Relaxed structures from a DFT study of the aqueous cleavage of the Si-O bond of Si(OPO(OH)2)(OSiH3)2-OSiH3 (a cluster model of SiO2) by OH⁻; 3 further explicit waters

They can include metastable forms and fragments. Learned potentials proposed many of the starting structures.

The reactants' complex (18 H, 11 O, 1 P and 4 Si atoms, charge -1, singlet), relaxed in B3LYP-D4 in a continuum of water:
34
pbc="F F F"
O 3.144 -1.096 -0.785
P 2.131 -0.09 -1.216
O 1.149 -0.8 -2.251
O 2.6 1.241 -1.737
O 1.157 0.264 0.033
Si 0.155 -0.583 0.994
O 0.968 -1.614 1.929
Si 2.417 -2.118 2.541
O -0.634 0.516 1.882
Si -1.598 0.666 3.223
O -0.93 -1.409 0.111
Si -1.04 -2.832 -0.739
O -2.669 0.715 -1.088
O -0.772 0.766 -3.125
O -1.217 2.813 -0.01
O 0.589 2.961 -2.099
H 0.403 -0.213 -2.601
H 0.884 3.784 -2.515
H 3.39 -1.002 2.527
H 2.178 -2.558 3.934
H 2.921 -3.253 1.738
H -2.774 -0.224 3.086
H -0.822 0.296 4.429
H -2.024 2.079 3.295
H 0.277 -3.503 -0.774
H -1.513 -2.522 -2.105
H -2.027 -3.695 -0.051
H -2.31 -0.037 -0.587
H -0.367 1.637 -2.913
H -1.512 0.688 -2.475
H -0.789 2.297 0.693
H -0.527 2.919 -0.708
H -2.241 1.504 -0.673
H 1.404 2.4 -1.963

The products' complex (18 H, 11 O, 1 P and 4 Si atoms, charge -1, singlet), relaxed in B3LYP-D4 in a continuum of water:
34
pbc="F F F"
O -0.609 1.321 2.449
P 0.338 0.259 1.957
O 1.775 0.868 1.659
O 0.53 -0.962 2.802
O -0.217 -0.181 0.512
Si 0.344 -0.721 -0.928
O -0.601 -1.944 -1.398
Si -1.749 -3.038 -0.946
O 1.854 -1.297 -0.752
Si 3.44 -0.825 -0.738
O -2.402 2.036 0.705
Si -3.389 0.792 0.228
O 1.801 3.047 0.205
O -0.576 2.829 -1.141
O 0.326 0.471 -2.021
O 1.096 -3.299 1.475
H 1.776 1.721 1.117
H 2.496 2.927 -0.461
H -2.877 -2.947 -1.901
H -1.164 -4.397 -0.998
H -2.225 -2.742 0.424
H 4.032 -1.184 0.569
H 3.547 0.633 -0.974
H 4.143 -1.556 -1.818
H -3.514 -0.214 1.31
H -4.718 1.37 -0.084
H -2.869 0.13 -0.995
H -1.708 1.797 1.4
H 0.897 -2.477 1.985
H -1.308 2.638 -0.499
H -0.909 3.51 -1.745
H 0.955 3.046 -0.306
H -0.036 1.361 -1.761
H 1.524 -2.973 0.668

An intermediate (18 H, 11 O, 1 P and 4 Si atoms, charge -1, singlet), relaxed in B3LYP-D4 in a continuum of water:
34
pbc="F F F"
O -1.012 -2.857 1.089
P -1.359 -1.365 1.469
O -2.821 -1.265 1.725
O -0.535 -1.009 2.783
O -0.832 -0.438 0.367
Si 0.661 0.495 -0.154
O 2.085 1.325 -0.695
Si 2.359 2.865 -1.168
O 1.371 0.134 1.333
Si 2.923 0.449 1.836
O -0.284 1.852 -0.302
Si -1.85 2.25 0.011
O 0.766 -0.635 -1.405
O -1.691 -1.679 -2.472
O 1.122 -3.147 -0.377
O -3.972 -1.27 -0.808
H -0.166 -3.003 0.549
H 0.313 -0.571 2.504
H 3.808 2.988 -1.475
H 2.029 3.854 -0.11
H 1.596 3.218 -2.394
H 3 -0.117 3.205
H 3.925 -0.227 0.982
H 3.202 1.901 1.909
H -2.201 2.012 1.431
H -1.975 3.701 -0.272
H -2.793 1.515 -0.863
H 1.054 -2.291 -0.865
H -3.646 -1.256 0.123
H -0.896 -1.3 -2.047
H 0.988 -3.837 -1.045
H 1.476 -0.424 -2.031
H -4.218 -0.35 -0.989
H -2.428 -1.517 -1.845

An intermediate (18 H, 11 O, 1 P and 4 Si atoms, charge -1, singlet), relaxed in B3LYP-D4 in a continuum of water:
34
pbc="F F F"
O 3.12 -1.068 -0.673
P 1.776 -0.65 -1.168
O 1.974 0.491 -2.253
O 0.86 -1.734 -1.72
O 0.984 0.055 0.024
Si -0.545 0.53 0.496
O -1.192 -1.125 -0.423
Si -2.436 -2.111 0.124
O -0.013 1.923 1.311
Si 1.437 2.641 1.557
O -1.255 -0.171 1.811
Si -1.425 0.285 3.389
O -1.492 1.313 -0.63
O -0.373 1.183 -3.234
O -0.578 -1.447 -4.035
O 3.554 -1.061 2.036
H 1.107 0.805 -2.672
H -0.45 -1.514 -1.025
H -2.747 -3.023 -1.002
H -2.031 -2.911 1.299
H -3.601 -1.258 0.429
H 1.203 3.876 2.343
H 2.358 1.762 2.325
H 2.095 3.005 0.276
H -2.141 -0.821 4.066
H -2.224 1.528 3.504
H -0.104 0.481 4.031
H -1.504 2.272 -0.489
H -0.603 0.299 -3.607
H -0.88 1.24 -2.395
H -0.032 -1.638 -3.234
H -1.424 -1.89 -3.872
H 3.389 -1.052 1.063
H 3.193 -0.217 2.347

An intermediate (18 H, 11 O, 1 P and 4 Si atoms, charge -1, singlet), relaxed in B3LYP-D4 in a continuum of water:
34
pbc="F F F"
O -0.518 3.233 -0.52
P 0.555 2.199 -0.309
O 0.799 2.096 1.264
O 1.855 2.409 -1.037
O 0.029 0.759 -0.739
Si -1.091 -0.456 -0.564
O -0.713 -1.665 0.507
Si 0.036 -3.128 0.36
O -0.573 -1.316 -1.95
Si 0.552 -1.068 -3.109
O -1.753 0.4 1.074
Si -1.511 -0.206 2.627
O -2.762 2.72 0.759
O 2.56 0.203 1.85
O -2.639 -0.187 -1.104
O 3.639 0.43 -0.639
H 1.456 1.383 1.528
H -1.967 3.031 0.232
H 0.167 -3.667 1.734
H -0.772 -4.064 -0.456
H 1.384 -2.982 -0.238
H 1.93 -1.076 -2.556
H 0.443 -2.176 -4.091
H 0.341 0.218 -3.823
H -2.028 0.864 3.514
H -0.084 -0.433 2.916
H -2.304 -1.434 2.839
H -2.232 1.305 0.973
H 3.386 -0.295 -1.231
H 2.084 -0.635 1.955
H 3.003 0.148 0.963
H -3.507 2.717 0.139
H -2.766 -0.491 -2.015
H 3.002 1.165 -0.854
